Relaxed structures from a DFT study of interstitial He at the 1/2⟨111⟩ 71° mixed dislocation in W (Im-3m)

They can include metastable forms and reference structures, such as a clean host or a free molecule. Learned potentials proposed many of the starting structures, and made any amorphous part.

The defect in the dipole's cell (HeW609), relaxed in PBEsol with the first 420 atoms held:
610
Lattice="37.532 0 -0.4553 1.2473 31.2353 0.4388 0 0 8.1959" pbc="T T T"
W 36.922 8.81 -0.157
W 33.022 10.916 -0.154
W 36.726 13.341 -0.213
W 33.29 2.059 -0.055
W 29.279 4.149 -0.1
W 21.42 4.219 -0.142
W 37.208 4.397 -0.07
W 25.363 6.362 -0.116
W 33.159 6.452 -0.11
W 17.566 6.561 -0.118
W 29.231 8.595 -0.12
W 21.526 8.669 -0.101
W 25.385 10.83 -0.106
W 17.797 11.057 -0.054
W 29.192 13.066 -0.135
W 21.614 13.177 -0.065
W 37.399 0.061 0.01
W 13.908 8.953 -0.039
W 6.756 9.249 0.12
W 10.371 11.446 0.058
W 6.653 13.708 0.131
W 2.994 11.273 0.212
W 3.523 6.744 0.343
W 3.838 2.419 0.469
W 7.911 0.322 0.568
W 7.907 4.784 0.565
W 15.943 0.062 0.672
W 20.04 2.066 0.737
W 11.978 2.424 0.666
W 35.546 11.012 0.735
W 35.432 15.554 0.689
W 24.043 4.155 0.781
W 31.907 4.207 0.823
W 16.131 4.413 0.751
W 27.957 6.356 0.797
W 20.171 6.474 0.792
W 35.771 6.537 0.798
W 12.288 6.76 0.789
W 24.091 8.611 0.802
W 31.803 8.641 0.783
W 16.423 8.842 0.838
W 27.934 10.818 0.79
W 20.313 10.959 0.836
W 24.13 13.098 0.822
W 31.718 13.124 0.751
W 35.968 2.169 0.872
W 12.826 11.303 0.92
W 16.62 13.393 0.892
W 20.399 15.504 0.876
W 16.709 17.959 0.935
W 9.076 9.259 1.008
W 9.16 13.718 0.997
W 12.926 15.843 0.955
W 9.161 18.182 1.005
W 5.337 20.39 1.029
W 12.977 20.359 0.983
W 1.452 22.523 1.033
W 16.852 22.491 0.982
W 9.16 22.655 1.008
W 13.052 24.835 1.013
W 5.264 24.85 1.003
W 1.271 26.945 0.972
W 17.036 26.93 1.043
W 9.16 27.111 1.008
W 5.193 29.272 0.968
W 13.122 29.267 1.047
W 5.451 11.428 1.072
W 1.678 13.475 1.123
W 5.385 15.907 1.051
W 1.591 18.018 1.079
W 1.912 8.925 1.174
W 2.36 4.516 1.311
W 6.277 6.861 1.318
W 2.561 0.18 1.399
W 6.558 2.53 1.437
W 10.575 0.283 1.526
W 14.682 2.297 1.61
W 10.719 4.663 1.593
W 34.229 13.221 1.635
W 37.92 15.684 1.569
W 26.66 4.128 1.707
W 18.784 4.309 1.671
W 34.549 4.293 1.742
W 22.768 6.404 1.702
W 30.556 6.389 1.712
W 14.949 6.658 1.708
W 26.66 8.584 1.707
W 18.968 8.748 1.732
W 34.368 8.715 1.682
W 30.483 10.849 1.685
W 22.843 10.88 1.731
W 26.659 13.057 1.709
W 11.452 9.096 1.848
W 15.3 11.17 1.795
W 19.111 13.28 1.779
W 15.421 15.735 1.838
W 19.2 17.846 1.822
W 7.911 11.514 1.931
W 11.654 13.638 1.864
W 7.902 15.95 1.929
W 11.69 18.141 1.892
W 15.507 20.279 1.878
W 7.886 20.421 1.924
W 4.017 22.598 1.932
W 11.729 22.629 1.912
W 15.649 24.765 1.923
W 7.863 24.883 1.917
W 3.912 27.032 1.891
W 11.777 27.084 1.933
W 7.839 29.327 1.903
W 4.376 9.074 2.019
W 4.16 13.613 1.998
W 4.102 18.114 1.963
W 15.78 29.173 1.978
W 0.517 11.131 2.072
W 0.861 6.637 2.158
W 5.245 0.282 2.342
W 1.129 2.289 2.257
W 5.096 4.655 2.27
W 9.261 2.533 2.429
W 13.256 0.18 2.469
W 17.369 2.176 2.541
W 9.531 6.867 2.54
W 36.726 13.341 2.519
W 29.279 4.149 2.632
W 21.42 4.219 2.59
W 13.451 4.529 2.555
W 25.363 6.362 2.616
W 33.159 6.452 2.622
W 17.566 6.561 2.614
W 29.231 8.595 2.612
W 21.526 8.669 2.631
W 36.922 8.81 2.575
W 25.385 10.83 2.626
W 33.022 10.916 2.578
W 29.192 13.066 2.597
W 37.399 0.061 2.742
W 33.29 2.059 2.677
W 37.208 4.397 2.662
W 13.908 8.953 2.693
W 17.797 11.057 2.678
W 21.614 13.177 2.667
W 14.137 13.515 2.74
W 17.91 15.619 2.723
W 10.371 11.446 2.79
W 10.42 15.925 2.807
W 14.206 18.062 2.78
W 6.628 18.173 2.849
W 10.435 20.409 2.82
W 6.588 22.644 2.835
W 14.294 22.57 2.815
W 2.66 24.786 2.824
W 10.456 24.877 2.831
W 6.541 27.09 2.815
W 2.529 29.18 2.769
W 10.478 29.326 2.844
W 6.756 9.249 2.852
W 2.994 11.273 2.944
W 6.653 13.708 2.863
W 2.88 15.809 2.904
W 2.798 20.323 2.869
W 14.401 27.02 2.856
W 3.523 6.744 3.075
W 3.838 2.419 3.201
W 7.911 0.322 3.3
W 7.907 4.784 3.297
W 15.943 0.062 3.404
W 11.978 2.424 3.398
W 35.432 15.554 3.421
W 20.04 2.066 3.469
W 24.043 4.155 3.513
W 16.131 4.413 3.483
W 27.957 6.356 3.529
W 20.171 6.474 3.524
W 35.771 6.537 3.53
W 12.288 6.76 3.521
W 24.091 8.611 3.534
W 31.803 8.641 3.515
W 27.934 10.818 3.522
W 35.546 11.012 3.467
W 31.718 13.124 3.483
W 35.968 2.169 3.604
W 31.907 4.207 3.555
W 16.423 8.842 3.57
W 20.313 10.959 3.568
W 24.13 13.098 3.554
W 16.62 13.393 3.624
W 20.399 15.504 3.608
W 9.076 9.259 3.741
W 12.826 11.303 3.652
W 9.16 13.718 3.729
W 12.926 15.843 3.687
W 16.709 17.959 3.667
W 9.161 18.182 3.737
W 12.977 20.359 3.715
W 16.852 22.491 3.714
W 9.16 22.655 3.74
W 13.052 24.835 3.745
W 5.264 24.85 3.735
W 1.271 26.945 3.704
W 9.16 27.111 3.74
W 5.193 29.272 3.7
W 5.451 11.428 3.804
W 5.385 15.907 3.783
W 1.591 18.018 3.811
W 5.337 20.39 3.761
W 1.452 22.523 3.765
W 17.036 26.93 3.775
W 13.122 29.267 3.779
W 1.912 8.925 3.906
W 1.678 13.475 3.855
W 2.36 4.516 4.043
W 6.277 6.861 4.05
W 2.561 0.18 4.131
W 6.558 2.53 4.169
W 10.576 0.283 4.258
W 14.682 2.297 4.342
W 10.719 4.663 4.325
W 37.92 15.684 4.301
W 26.66 4.128 4.439
W 18.784 4.309 4.403
W 22.768 6.404 4.434
W 30.556 6.389 4.444
W 14.949 6.658 4.44
W 26.66 8.584 4.439
W 34.368 8.715 4.414
W 30.483 10.849 4.417
W 26.659 13.057 4.441
W 34.229 13.221 4.367
W 34.549 4.293 4.474
W 18.968 8.748 4.464
W 22.843 10.88 4.463
W 15.3 11.17 4.526
W 19.111 13.28 4.511
W 11.452 9.096 4.58
W 11.655 13.638 4.596
W 15.421 15.735 4.57
W 19.2 17.846 4.554
W 11.69 18.141 4.624
W 15.507 20.279 4.61
W 11.729 22.629 4.644
W 7.863 24.883 4.649
W 3.912 27.032 4.623
W 7.839 29.327 4.635
W 7.911 11.514 4.663
W 4.16 13.613 4.73
W 7.902 15.95 4.661
W 4.102 18.114 4.695
W 7.886 20.421 4.656
W 4.017 22.598 4.664
W 15.649 24.765 4.655
W 11.777 27.084 4.665
W 15.78 29.173 4.71
W 4.376 9.074 4.751
W 0.517 11.131 4.804
W 0.861 6.637 4.89
W 1.129 2.289 4.989
W 5.096 4.655 5.002
W 5.245 0.282 5.074
W 13.256 0.18 5.201
W 9.261 2.533 5.161
W 17.369 2.176 5.273
W 21.42 4.219 5.322
W 13.451 4.529 5.287
W 25.363 6.362 5.348
W 17.566 6.561 5.346
W 9.53 6.866 5.272
W 29.231 8.595 5.344
W 36.922 8.81 5.307
W 33.022 10.916 5.31
W 29.192 13.066 5.329
W 36.726 13.341 5.251
W 33.29 2.059 5.409
W 29.279 4.149 5.364
W 37.207 4.397 5.394
W 33.159 6.452 5.354
W 21.526 8.669 5.363
W 13.908 8.953 5.425
W 25.385 10.83 5.358
W 17.797 11.057 5.41
W 21.614 13.177 5.399
W 37.399 0.061 5.474
W 10.371 11.446 5.522
W 14.137 13.515 5.472
W 17.91 15.619 5.455
W 10.42 15.925 5.539
W 14.206 18.062 5.511
W 14.294 22.57 5.547
W 6.541 27.09 5.547
W 2.529 29.18 5.501
W 6.756 9.249 5.584
W 6.653 13.708 5.595
W 2.88 15.809 5.636
W 6.628 18.173 5.581
W 2.798 20.323 5.601
W 10.435 20.409 5.552
W 6.588 22.644 5.567
W 2.66 24.786 5.556
W 10.456 24.877 5.563
W 14.401 27.02 5.588
W 10.478 29.326 5.576
W 2.994 11.273 5.676
W 3.523 6.744 5.807
W 3.838 2.419 5.933
W 7.911 0.322 6.032
W 7.907 4.784 6.029
W 15.943 0.062 6.136
W 11.978 2.424 6.13
W 20.04 2.066 6.201
W 24.043 4.155 6.245
W 16.131 4.413 6.215
W 31.803 8.641 6.246
W 35.546 11.012 6.199
W 31.718 13.124 6.215
W 35.432 15.554 6.153
W 35.968 2.169 6.336
W 31.907 4.207 6.287
W 27.957 6.356 6.261
W 20.171 6.474 6.256
W 35.771 6.537 6.262
W 12.288 6.76 6.253
W 24.091 8.611 6.266
W 16.423 8.842 6.302
W 27.934 10.818 6.254
W 20.313 10.959 6.3
W 24.13 13.098 6.286
W 20.399 15.504 6.34
W 12.826 11.303 6.384
W 16.62 13.393 6.356
W 12.926 15.843 6.419
W 16.709 17.959 6.399
W 12.977 20.359 6.447
W 16.852 22.491 6.446
W 1.271 26.945 6.436
W 5.193 29.272 6.432
W 9.076 9.26 6.472
W 5.451 11.428 6.536
W 9.16 13.718 6.46
W 5.385 15.907 6.515
W 1.591 18.018 6.543
W 9.161 18.182 6.469
W 5.337 20.39 6.493
W 1.452 22.523 6.497
W 9.16 22.655 6.472
W 13.052 24.835 6.477
W 5.264 24.85 6.467
W 17.036 26.93 6.507
W 9.16 27.111 6.472
W 13.122 29.267 6.511
W 1.912 8.925 6.638
W 1.678 13.475 6.587
W 2.36 4.516 6.775
W 6.277 6.861 6.782
W 2.561 0.18 6.863
W 6.558 2.53 6.901
W 10.575 0.283 6.99
W 37.92 15.684 7.033
W 14.682 2.297 7.074
W 18.784 4.309 7.135
W 10.719 4.663 7.057
W 34.368 8.715 7.146
W 30.483 10.849 7.149
W 34.229 13.221 7.099
W 26.66 4.128 7.171
W 34.549 4.293 7.206
W 22.768 6.404 7.166
W 30.556 6.389 7.176
W 14.949 6.658 7.172
W 26.66 8.584 7.171
W 18.968 8.748 7.196
W 22.843 10.88 7.195
W 26.659 13.057 7.173
W 19.111 13.28 7.243
W 11.452 9.096 7.312
W 15.3 11.17 7.259
W 11.654 13.638 7.328
W 15.421 15.735 7.302
W 19.2 17.846 7.286
W 15.507 20.279 7.342
W 7.911 11.514 7.395
W 7.902 15.95 7.393
W 4.102 18.114 7.427
W 11.69 18.141 7.356
W 7.886 20.421 7.388
W 4.017 22.598 7.396
W 11.729 22.629 7.376
W 15.649 24.765 7.387
W 7.863 24.883 7.381
W 3.912 27.032 7.355
W 11.777 27.084 7.397
W 15.78 29.173 7.442
W 7.839 29.327 7.367
W 4.376 9.074 7.483
W 0.517 11.131 7.536
W 4.16 13.613 7.462
W 0.861 6.637 7.622
W 1.129 2.289 7.721
W 5.096 4.655 7.734
W 5.245 0.282 7.806
W 13.256 0.18 7.933
W 9.261 2.532 7.893
W 17.369 2.176 8.005
W 13.451 4.529 8.019
W 9.531 6.866 8.004
W 14.137 13.515 8.204
W 17.91 15.619 8.187
W 14.206 18.062 8.244
W 2.529 29.18 8.234
W 10.42 15.925 8.271
W 6.628 18.173 8.313
W 2.798 20.323 8.333
W 10.435 20.409 8.284
W 6.588 22.644 8.299
W 14.294 22.57 8.279
W 2.66 24.786 8.288
W 10.456 24.877 8.295
W 14.401 27.02 8.32
W 6.541 27.09 8.279
W 10.478 29.326 8.308
W 2.88 15.809 8.368
W 25.343 1.911 -0.132
W 26.119 24.352 0.173
W 22.344 26.72 0.157
W 22.561 31.065 0.243
W 26.556 28.694 0.278
W 30.742 26.586 0.441
W 30.571 30.951 0.369
W 34.698 28.956 0.456
W 35.31 20.104 0.641
W 34.979 24.602 0.557
W 31.662 17.624 0.716
W 31.464 22.168 0.681
W 27.979 1.908 0.81
W 27.919 15.289 0.786
W 27.911 19.717 0.791
W 24.165 17.601 0.854
W 20.516 20.068 0.923
W 24.353 22.143 0.893
W 20.846 24.582 1.008
W 25.061 26.589 1.113
W 21.128 28.951 1.103
W 25.244 30.955 1.184
W 29.263 28.696 1.276
W 33.259 31.061 1.314
W 29.581 24.367 1.39
W 33.479 26.732 1.407
W 37.387 29.073 1.386
W 37.809 20.224 1.523
W 33.925 22.31 1.536
W 37.588 24.702 1.46
W 34.145 17.76 1.59
W 30.375 19.809 1.64
W 22.7 1.972 1.666
W 30.624 1.966 1.746
W 30.436 15.33 1.663
W 26.659 17.522 1.719
W 26.747 21.987 1.713
W 22.894 15.396 1.759
W 22.991 19.935 1.8
W 19.391 22.394 1.879
W 23.485 24.482 1.93
W 19.677 26.833 1.962
W 23.829 28.826 2.042
W 19.874 31.181 2.042
W 27.895 26.424 2.136
W 27.908 30.909 2.142
W 31.985 28.823 2.24
W 35.955 31.18 2.249
W 36.151 26.845 2.329
W 36.439 22.426 2.415
W 32.321 24.496 2.374
W 32.94 15.428 2.541
W 36.629 17.895 2.471
W 32.833 19.962 2.499
W 25.343 1.911 2.6
W 25.4 15.313 2.64
W 29.168 17.53 2.585
W 29.078 21.984 2.59
W 21.683 17.723 2.708
W 25.448 19.8 2.663
W 18.021 20.181 2.769
W 21.901 22.287 2.763
W 18.247 24.678 2.833
W 26.215 24.364 2.879
W 22.347 26.719 2.888
W 18.446 29.067 2.904
W 26.554 28.697 3.011
W 22.562 31.064 2.975
W 30.571 30.953 3.102
W 30.742 26.585 3.169
W 34.699 28.958 3.188
W 34.975 24.603 3.285
W 31.662 17.623 3.447
W 35.311 20.103 3.372
W 31.465 22.165 3.413
W 27.979 1.908 3.542
W 27.918 15.289 3.517
W 27.909 19.726 3.517
W 24.166 17.602 3.585
W 24.367 22.148 3.619
W 20.517 20.068 3.655
W 20.848 24.583 3.738
W 25.068 26.596 3.832
W 21.128 28.951 3.835
W 25.245 30.955 3.916
W 29.254 28.691 4.006
W 33.259 31.062 4.045
W 29.601 24.376 4.094
W 33.477 26.73 4.132
W 37.387 29.073 4.118
W 37.589 24.702 4.192
W 34.145 17.761 4.322
W 37.81 20.224 4.255
W 33.925 22.31 4.265
W 22.699 1.972 4.398
W 30.435 15.33 4.395
W 30.376 19.81 4.374
W 30.625 1.966 4.478
W 22.894 15.396 4.491
W 26.661 17.521 4.451
W 22.992 19.937 4.531
W 26.755 21.995 4.462
W 19.39 22.394 4.61
W 23.484 24.481 4.654
W 19.677 26.832 4.694
W 23.83 28.824 4.775
W 19.874 31.181 4.774
W 27.894 26.428 4.873
W 27.907 30.908 4.876
W 31.99 28.829 4.971
W 35.956 31.181 4.981
W 36.439 22.426 5.146
W 32.349 24.492 5.095
W 36.153 26.845 5.06
W 36.629 17.895 5.203
W 32.836 19.958 5.23
W 25.343 1.91 5.332
W 32.94 15.428 5.273
W 29.168 17.53 5.315
W 29.099 21.962 5.315
W 25.4 15.314 5.372
W 21.683 17.723 5.438
W 25.449 19.795 5.389
W 18.021 20.181 5.501
W 21.899 22.285 5.492
W 26.04 24.337 5.585
W 18.247 24.678 5.565
W 22.345 26.721 5.62
W 18.447 29.067 5.636
W 26.55 28.696 5.74
W 22.562 31.064 5.707
W 30.57 30.952 5.834
W 30.769 26.605 5.89
W 34.7 28.957 5.919
W 34.984 24.603 6.018
W 35.312 20.103 6.104
W 31.479 22.147 6.147
W 27.919 15.288 6.25
W 31.663 17.622 6.179
W 27.911 19.719 6.249
W 27.979 1.909 6.274
W 24.166 17.601 6.317
W 20.516 20.067 6.387
W 24.348 22.136 6.354
W 20.848 24.582 6.469
He 28.123 24.041 6.594
W 25.058 26.59 6.577
W 21.127 28.951 6.567
W 25.245 30.954 6.649
W 29.257 28.691 6.738
W 29.818 24.361 6.841
W 33.259 31.062 6.778
W 37.588 24.702 6.924
W 33.483 26.732 6.865
W 37.387 29.073 6.85
W 37.81 20.224 6.987
W 33.929 22.308 6.998
W 22.699 1.972 7.129
W 30.436 15.33 7.127
W 34.145 17.76 7.055
W 30.376 19.805 7.108
W 30.625 1.966 7.21
W 22.894 15.395 7.223
W 26.66 17.52 7.183
W 26.723 21.949 7.193
W 22.99 19.935 7.264
W 19.39 22.395 7.342
W 23.462 24.478 7.397
W 19.677 26.831 7.426
W 23.829 28.824 7.507
W 19.874 31.181 7.506
W 27.887 26.453 7.611
W 27.908 30.908 7.606
W 31.989 28.824 7.707
W 35.955 31.18 7.713
W 32.376 24.491 7.848
W 36.155 26.846 7.794
W 36.629 17.895 7.936
W 36.442 22.425 7.88
W 32.94 15.428 8.005
W 29.168 17.528 8.048
W 32.834 19.961 7.964
W 25.401 15.313 8.104
W 25.449 19.795 8.126
W 29.08 21.968 8.056
W 21.683 17.723 8.171
W 18.021 20.181 8.233
W 21.897 22.284 8.227
W 18.247 24.678 8.297
W 18.446 29.067 8.368

The defect in the perfect supercell (HeW216), relaxed in PBEsol with the first 30 atoms held:
217
Lattice="20.6059 0 -0.9107 11.5908 20.0759 0 0 0 8.1959" pbc="T T T"
W 11.591 11.153 0
W 23.182 13.384 0
W 10.303 8.923 0.911
W 6.439 11.153 0.911
W 14.167 11.153 0.911
W 18.03 13.384 0.911
W 25.757 13.384 0.911
W 21.894 15.615 0.911
W 9.015 11.153 1.821
W 20.606 13.384 1.821
W 11.591 11.153 2.732
W 23.182 13.384 2.732
W 10.303 8.923 3.643
W 6.439 11.153 3.643
W 14.167 11.153 3.643
W 18.03 13.384 3.643
W 25.757 13.384 3.643
W 21.894 15.615 3.643
W 9.015 11.153 4.553
W 20.606 13.384 4.553
W 11.591 11.153 5.464
W 23.182 13.384 5.464
W 10.303 8.923 6.375
W 6.439 11.153 6.375
W 14.167 11.153 6.375
W 18.03 13.384 6.375
W 25.757 13.384 6.375
W 21.894 15.615 6.375
W 9.015 11.153 7.285
W 20.606 13.384 7.285
W 3.892 2.224 0.003
W 11.588 2.23 -0.001
W 7.73 4.462 0
W 15.449 4.462 0.001
W 3.87 6.696 0.003
W 11.59 6.693 0
W 19.31 6.718 0.008
W 7.729 8.923 0
W 15.453 8.924 0.001
W 23.184 8.928 0
W 19.317 11.159 0.001
W 7.727 13.382 0
W 15.455 13.383 0
W 11.591 15.61 -0.001
W 19.319 15.613 0
W 27.044 15.611 0
W 15.459 17.839 -0.001
W 23.18 17.843 0
W 19.323 20.073 0
W 27.035 20.072 0.001
W 19.235 2.182 0.098
W 10.302 -0.001 0.91
W 6.449 2.23 0.912
W 14.16 2.231 0.908
W 2.587 4.461 0.912
W 10.303 4.462 0.911
W 18.024 4.474 0.912
W 6.442 6.693 0.911
W 14.164 6.694 0.911
W 21.902 6.708 0.921
W 18.026 8.931 0.914
W 21.895 11.156 0.911
W 10.303 13.381 0.91
W 14.167 15.612 0.91
W 10.302 17.837 0.913
W 18.032 17.843 0.91
W 25.753 17.841 0.911
W 14.176 20.064 0.915
W 29.606 20.057 0.918
W 1.294 2.229 1.826
W 9.016 2.23 1.821
W 16.721 2.229 1.824
W 5.156 4.46 1.822
W 12.876 4.463 1.82
W 20.602 4.46 1.831
W 9.016 6.693 1.821
W 16.739 6.698 1.822
W 5.154 8.924 1.822
W 12.878 8.923 1.821
W 20.605 8.929 1.823
W 16.742 11.155 1.822
W 24.471 11.155 1.821
W 12.879 13.382 1.821
W 9.014 15.61 1.822
W 16.744 15.612 1.821
W 24.468 15.613 1.822
W 12.88 17.841 1.819
W 20.607 17.843 1.821
W 28.327 17.835 1.822
W 16.749 20.072 1.822
W 24.465 20.074 1.821
W 3.869 2.228 2.734
W 11.589 2.23 2.731
W 19.308 2.224 2.73
W 7.729 4.463 2.733
W 15.449 4.463 2.73
W 3.865 6.693 2.732
W 11.59 6.693 2.732
W 19.318 6.697 2.738
W 7.729 8.923 2.732
W 15.452 8.923 2.734
W 23.185 8.927 2.733
W 19.318 11.157 2.733
W 7.727 13.382 2.732
W 15.454 13.383 2.732
W 11.591 15.611 2.732
W 19.319 15.613 2.732
W 27.043 15.611 2.733
W 15.458 17.84 2.731
W 23.18 17.843 2.732
W 11.594 20.061 2.737
W 19.321 20.073 2.732
W 27.036 20.07 2.732
W 10.302 -0.001 3.642
W 6.444 2.23 3.642
W 14.156 2.23 3.64
W 2.581 4.463 3.643
W 10.303 4.462 3.642
W 18.02 4.47 3.638
W 6.442 6.693 3.643
W 14.164 6.694 3.643
W 21.895 6.698 3.642
W 18.028 8.927 3.644
W 21.895 11.156 3.642
W 10.303 13.382 3.642
W 14.166 15.612 3.641
W 10.301 17.839 3.645
W 18.034 17.842 3.642
W 25.753 17.841 3.643
W 14.171 20.073 3.636
W 29.609 20.058 3.639
W 1.287 2.225 4.547
W 16.719 2.227 4.544
W 20.608 4.466 4.547
W 9.017 2.23 4.553
W 5.154 4.462 4.553
W 12.875 4.463 4.553
W 9.015 6.693 4.553
W 16.741 6.693 4.555
W 5.154 8.923 4.553
W 12.878 8.924 4.554
W 20.607 8.93 4.553
W 16.741 11.155 4.554
W 24.471 11.155 4.553
W 12.879 13.382 4.553
W 9.014 15.61 4.554
W 16.744 15.612 4.553
W 24.468 15.613 4.554
W 12.882 17.839 4.553
W 20.607 17.843 4.553
W 28.329 17.838 4.556
W 16.749 20.07 4.552
W 24.465 20.074 4.553
W 19.237 2.182 5.367
W 7.73 -0.002 5.463
W 3.88 2.229 5.454
W 11.588 2.231 5.464
W 7.73 4.461 5.463
W 15.448 4.464 5.462
W 3.866 6.696 5.463
W 11.59 6.693 5.465
W 19.312 6.704 5.459
W 7.728 8.924 5.464
W 15.453 8.924 5.465
W 23.186 8.93 5.462
W 19.317 11.156 5.465
W 7.727 13.382 5.464
W 15.455 13.383 5.464
W 11.591 15.611 5.464
W 19.319 15.613 5.464
W 27.043 15.611 5.465
W 15.46 17.837 5.46
W 23.18 17.844 5.464
W 11.596 20.065 5.462
W 27.037 20.069 5.463
W 10.303 -0.002 6.374
W 6.446 2.229 6.375
W 14.159 2.23 6.373
W 2.583 4.471 6.375
W 10.303 4.463 6.374
W 18.022 4.465 6.375
W 6.442 6.694 6.374
W 14.164 6.693 6.375
W 21.903 6.719 6.371
W 18.028 8.929 6.376
W 21.895 11.158 6.374
W 10.303 13.381 6.374
W 14.167 15.61 6.374
W 10.3 17.839 6.373
W 18.035 17.84 6.373
W 25.754 17.842 6.376
W 14.187 20.055 6.368
W 29.609 20.063 6.381
He 20.335 2.82 6.834
W 1.427 2.178 7.245
W 12.874 -0.002 7.285
W 9.018 2.23 7.284
W 16.726 2.229 7.278
W 5.159 4.463 7.282
W 12.876 4.462 7.285
W 20.631 4.609 7.324
W 9.016 6.693 7.285
W 16.737 6.698 7.284
W 5.154 8.925 7.285
W 12.878 8.923 7.285
W 20.606 8.935 7.286
W 16.741 11.155 7.285
W 24.471 11.155 7.286
W 12.879 13.382 7.286
W 9.015 15.611 7.286
W 16.743 15.612 7.285
W 24.468 15.613 7.286
W 12.882 17.837 7.286
W 20.607 17.843 7.285
W 28.329 17.838 7.287
W 16.753 20.07 7.284
W 11.591 20.066 8.194
